Relaxed structures: Cs3TlF4

Biaxial strain was applied to Cs3TlF4 in the (0001) plane. Positive strain is tensile. Indices refer to the conventional cell of the ordered crystal (R3m). The atoms and the rest of the lattice relaxed, so that the only stress is the imposed one.

Cs3TlF4 (R3m), relaxed in PBEsol (our DFT code):
{"group": "R3m", "cell": {"a": 8.381, "c": 10.147}, "sites": [["Cs", "9b", 0.0023, 0.5012, 0.6649], ["F", "3a", 0, 0, 0.1683], ["F", "9b", 0.1981, 0.3962, 0.4678], ["Tl", "3a", 0, 0, 0.6621]]}

Cs3TlF4 (R3m), relaxed in PBEsol+D3(BJ) (GPAW):
{"group": "R3m", "cell": {"a": 8.278, "c": 9.92}, "sites": [["Cs", "9b", 0.0026, 0.5013, 0.6674], ["F", "3a", 0, 0, 0.1709], ["F", "9b", 0.1992, 0.3985, 0.4666], ["Tl", "3a", 0, 0, 0.6557]]}

Cs3TlF4 (R3m), relaxed in TM (VASP):
{"group": "R3m", "cell": {"a": 8.341, "c": 10.107}, "sites": [["Cs", "9b", 0.0043, 0.5022, 0.6674], ["F", "3a", 0, 0, 0.173], ["F", "9b", 0.1999, 0.3998, 0.4664], ["Tl", "3a", 0, 0, 0.6544]]}

Cs3TlF4 (R3m), relaxed in optB88-vdW (SIESTA):
{"group": "R3m", "cell": {"a": 8.334, "c": 10.01}, "sites": [["Cs", "9b", 0.0025, 0.5012, 0.6636], ["F", "3a", 0, 0, 0.1669], ["F", "9b", 0.1918, 0.3835, 0.4713], ["Tl", "3a", 0, 0, 0.6569]]}

Cs3TlF4 (R3m), -2% biaxial strain in the (0001) plane, relaxed in HSE06 (our DFT code):
{"group": "R3m", "cell": {"a": 8.374, "c": 10.617}, "sites": [["Cs", "9b", 0.002, 0.501, 0.6632], ["F", "3a", 0, 0, 0.1664], ["F", "9b", 0.198, 0.396, 0.4685], ["Tl", "3a", 0, 0, 0.6672]]}

Cs3TlF4 (R3m), -2% biaxial strain in the (0001) plane, relaxed in PBEsol (our DFT code):
{"group": "R3m", "cell": {"a": 8.214, "c": 10.387}, "sites": [["Cs", "9b", 0.002, 0.501, 0.6638], ["F", "3a", 0, 0, 0.1665], ["F", "9b", 0.1967, 0.3934, 0.4689], ["Tl", "3a", 0, 0, 0.664]]}

Cs3TlF4 (R3m), -2% biaxial strain in the (0001) plane, relaxed in r2SCAN (our DFT code):
{"group": "R3m", "cell": {"a": 8.27, "c": 10.502}, "sites": [["Cs", "9b", 0.0025, 0.5012, 0.6648], ["F", "3a", 0, 0, 0.1681], ["F", "9b", 0.1995, 0.399, 0.4678], ["Tl", "3a", 0, 0, 0.6626]]}

Cs3TlF4 (R3m), -2% biaxial strain in the (0001) plane, relaxed in TM (VASP):
{"group": "R3m", "cell": {"a": 8.175, "c": 10.364}, "sites": [["Cs", "9b", 0.0036, 0.5018, 0.6662], ["F", "3a", 0, 0, 0.1706], ["F", "9b", 0.1993, 0.3985, 0.4677], ["Tl", "3a", 0, 0, 0.6563]]}

Cs3TlF4 (R3m), -2% biaxial strain in the (0001) plane, relaxed in optB88-vdW (SIESTA):
{"group": "R3m", "cell": {"a": 8.168, "c": 10.293}, "sites": [["Cs", "9b", 0.0028, 0.5014, 0.6625], ["F", "3a", 0, 0, 0.1658], ["F", "9b", 0.1905, 0.381, 0.4721], ["Tl", "3a", 0, 0, 0.6589]]}

Cs3TlF4 (R3m), -1% biaxial strain in the (0001) plane, relaxed in HSE06 (our DFT code):
{"group": "R3m", "cell": {"a": 8.459, "c": 10.508}, "sites": [["Cs", "9b", 0.0022, 0.5011, 0.6637], ["F", "3a", 0, 0, 0.1672], ["F", "9b", 0.1987, 0.3975, 0.468], ["Tl", "3a", 0, 0, 0.6664]]}

Cs3TlF4 (R3m), -1% biaxial strain in the (0001) plane, relaxed in PBEsol (our DFT code):
{"group": "R3m", "cell": {"a": 8.298, "c": 10.267}, "sites": [["Cs", "9b", 0.0021, 0.5011, 0.6644], ["F", "3a", 0, 0, 0.1674], ["F", "9b", 0.1974, 0.3949, 0.4683], ["Tl", "3a", 0, 0, 0.663]]}

Cs3TlF4 (R3m), -1% biaxial strain in the (0001) plane, relaxed in r2SCAN (our DFT code):
{"group": "R3m", "cell": {"a": 8.355, "c": 10.382}, "sites": [["Cs", "9b", 0.0027, 0.5014, 0.6654], ["F", "3a", 0, 0, 0.169], ["F", "9b", 0.2001, 0.4002, 0.4673], ["Tl", "3a", 0, 0, 0.6616]]}

Cs3TlF4 (R3m), -1% biaxial strain in the (0001) plane, relaxed in TM (VASP):
{"group": "R3m", "cell": {"a": 8.258, "c": 10.236}, "sites": [["Cs", "9b", 0.0039, 0.502, 0.6668], ["F", "3a", 0, 0, 0.1718], ["F", "9b", 0.1996, 0.3993, 0.467], ["Tl", "3a", 0, 0, 0.6553]]}

Cs3TlF4 (R3m), -1% biaxial strain in the (0001) plane, relaxed in optB88-vdW (SIESTA):
{"group": "R3m", "cell": {"a": 8.251, "c": 10.147}, "sites": [["Cs", "9b", 0.0024, 0.5012, 0.663], ["F", "3a", 0, 0, 0.166], ["F", "9b", 0.1912, 0.3823, 0.4719], ["Tl", "3a", 0, 0, 0.6579]]}

Cs3TlF4 (R3m), +1% biaxial strain in the (0001) plane, relaxed in HSE06 (our DFT code):
{"group": "R3m", "cell": {"a": 8.63, "c": 10.291}, "sites": [["Cs", "9b", 0.0028, 0.5014, 0.6645], ["F", "3a", 0, 0, 0.1688], ["F", "9b", 0.2003, 0.4005, 0.4672], ["Tl", "3a", 0, 0, 0.6648]]}

Cs3TlF4 (R3m), +1% biaxial strain in the (0001) plane, relaxed in PBEsol (our DFT code):
{"group": "R3m", "cell": {"a": 8.465, "c": 10.03}, "sites": [["Cs", "9b", 0.0026, 0.5013, 0.6654], ["F", "3a", 0, 0, 0.169], ["F", "9b", 0.1988, 0.3975, 0.4674], ["Tl", "3a", 0, 0, 0.6613]]}

Cs3TlF4 (R3m), +1% biaxial strain in the (0001) plane, relaxed in r2SCAN (our DFT code):
{"group": "R3m", "cell": {"a": 8.524, "c": 10.145}, "sites": [["Cs", "9b", 0.0033, 0.5016, 0.6664], ["F", "3a", 0, 0, 0.1708], ["F", "9b", 0.2012, 0.4025, 0.4663], ["Tl", "3a", 0, 0, 0.6599]]}

Cs3TlF4 (R3m), +1% biaxial strain in the (0001) plane, relaxed in TM (VASP):
{"group": "R3m", "cell": {"a": 8.425, "c": 9.977}, "sites": [["Cs", "9b", 0.0047, 0.5023, 0.6679], ["F", "3a", 0, 0, 0.1741], ["F", "9b", 0.2002, 0.4004, 0.4657], ["Tl", "3a", 0, 0, 0.6536]]}

Cs3TlF4 (R3m), +1% biaxial strain in the (0001) plane, relaxed in optB88-vdW (SIESTA):
{"group": "R3m", "cell": {"a": 8.418, "c": 9.873}, "sites": [["Cs", "9b", 0.0026, 0.5013, 0.6643], ["F", "3a", 0, 0, 0.1674], ["F", "9b", 0.1923, 0.3846, 0.4707], ["Tl", "3a", 0, 0, 0.6561]]}

Cs3TlF4 (R3m), +2% biaxial strain in the (0001) plane, relaxed in HSE06 (our DFT code):
{"group": "R3m", "cell": {"a": 8.716, "c": 10.188}, "sites": [["Cs", "9b", 0.0031, 0.5016, 0.6647], ["F", "3a", 0, 0, 0.1695], ["F", "9b", 0.2011, 0.4021, 0.467], ["Tl", "3a", 0, 0, 0.6642]]}

Cs3TlF4 (R3m), +2% biaxial strain in the (0001) plane, relaxed in PBEsol (our DFT code):
{"group": "R3m", "cell": {"a": 8.549, "c": 9.915}, "sites": [["Cs", "9b", 0.0028, 0.5014, 0.6658], ["F", "3a", 0, 0, 0.1698], ["F", "9b", 0.1994, 0.3988, 0.467], ["Tl", "3a", 0, 0, 0.6606]]}

Cs3TlF4 (R3m), +2% biaxial strain in the (0001) plane, relaxed in r2SCAN (our DFT code):
{"group": "R3m", "cell": {"a": 8.608, "c": 10.028}, "sites": [["Cs", "9b", 0.0036, 0.5018, 0.6668], ["F", "3a", 0, 0, 0.1716], ["F", "9b", 0.2018, 0.4035, 0.4658], ["Tl", "3a", 0, 0, 0.6592]]}

Cs3TlF4 (R3m), +2% biaxial strain in the (0001) plane, relaxed in PBEsol+D3(BJ) (GPAW):
{"group": "R3m", "cell": {"a": 8.443, "c": 9.669}, "sites": [["Cs", "9b", 0.0031, 0.5015, 0.6685], ["F", "3a", 0, 0, 0.1727], ["F", "9b", 0.2, 0.4, 0.4654], ["Tl", "3a", 0, 0, 0.6541]]}

Cs3TlF4 (R3m), +2% biaxial strain in the (0001) plane, relaxed in TM (VASP):
{"group": "R3m", "cell": {"a": 8.508, "c": 9.846}, "sites": [["Cs", "9b", 0.005, 0.5025, 0.6685], ["F", "3a", 0, 0, 0.1751], ["F", "9b", 0.2004, 0.4008, 0.4651], ["Tl", "3a", 0, 0, 0.6528]]}

Cs3TlF4 (R3m), +2% biaxial strain in the (0001) plane, relaxed in optB88-vdW (SIESTA):
{"group": "R3m", "cell": {"a": 8.501, "c": 9.733}, "sites": [["Cs", "9b", 0.003, 0.5015, 0.665], ["F", "3a", 0, 0, 0.1684], ["F", "9b", 0.193, 0.386, 0.47], ["Tl", "3a", 0, 0, 0.6551]]}

Cs3TlF4 (R3m), +2% biaxial strain in the (0001) plane, other dimensions held, relaxed in HSE06 (our DFT code):
{"group": "R3m", "cell": {"a": 8.716, "c": 10.397}, "sites": [["Cs", "9b", 0.0031, 0.5015, 0.6632], ["F", "3a", 0, 0, 0.1681], ["F", "9b", 0.2009, 0.4019, 0.4677], ["Tl", "3a", 0, 0, 0.6678]]}

Cs3TlF4 (R3m), +2% biaxial strain in the (0001) plane, other dimensions held, relaxed in PBEsol (our DFT code):
{"group": "R3m", "cell": {"a": 8.549, "c": 10.147}, "sites": [["Cs", "9b", 0.0026, 0.5013, 0.6642], ["F", "3a", 0, 0, 0.1681], ["F", "9b", 0.1992, 0.3985, 0.4677], ["Tl", "3a", 0, 0, 0.6648]]}

Cs3TlF4 (R3m), +2% biaxial strain in the (0001) plane, other dimensions held, relaxed in r2SCAN (our DFT code):
{"group": "R3m", "cell": {"a": 8.608, "c": 10.262}, "sites": [["Cs", "9b", 0.0033, 0.5017, 0.6652], ["F", "3a", 0, 0, 0.1697], ["F", "9b", 0.2017, 0.4034, 0.4667], ["Tl", "3a", 0, 0, 0.6631]]}

Cs3TlF4 (R3m), +2% biaxial strain in the (0001) plane, other dimensions held, relaxed in TM (VASP):
{"group": "R3m", "cell": {"a": 8.508, "c": 10.111}, "sites": [["Cs", "9b", 0.0042, 0.5021, 0.6668], ["F", "3a", 0, 0, 0.1723], ["F", "9b", 0.2006, 0.4012, 0.4662], ["Tl", "3a", 0, 0, 0.6574]]}

Cs3TlF4 (R3m), +2% biaxial strain in the (0001) plane, other dimensions held, relaxed in optB88-vdW (SIESTA):
{"group": "R3m", "cell": {"a": 8.501, "c": 10.005}, "sites": [["Cs", "9b", 0.0023, 0.5011, 0.6633], ["F", "3a", 0, 0, 0.1662], ["F", "9b", 0.193, 0.386, 0.471], ["Tl", "3a", 0, 0, 0.6597]]}
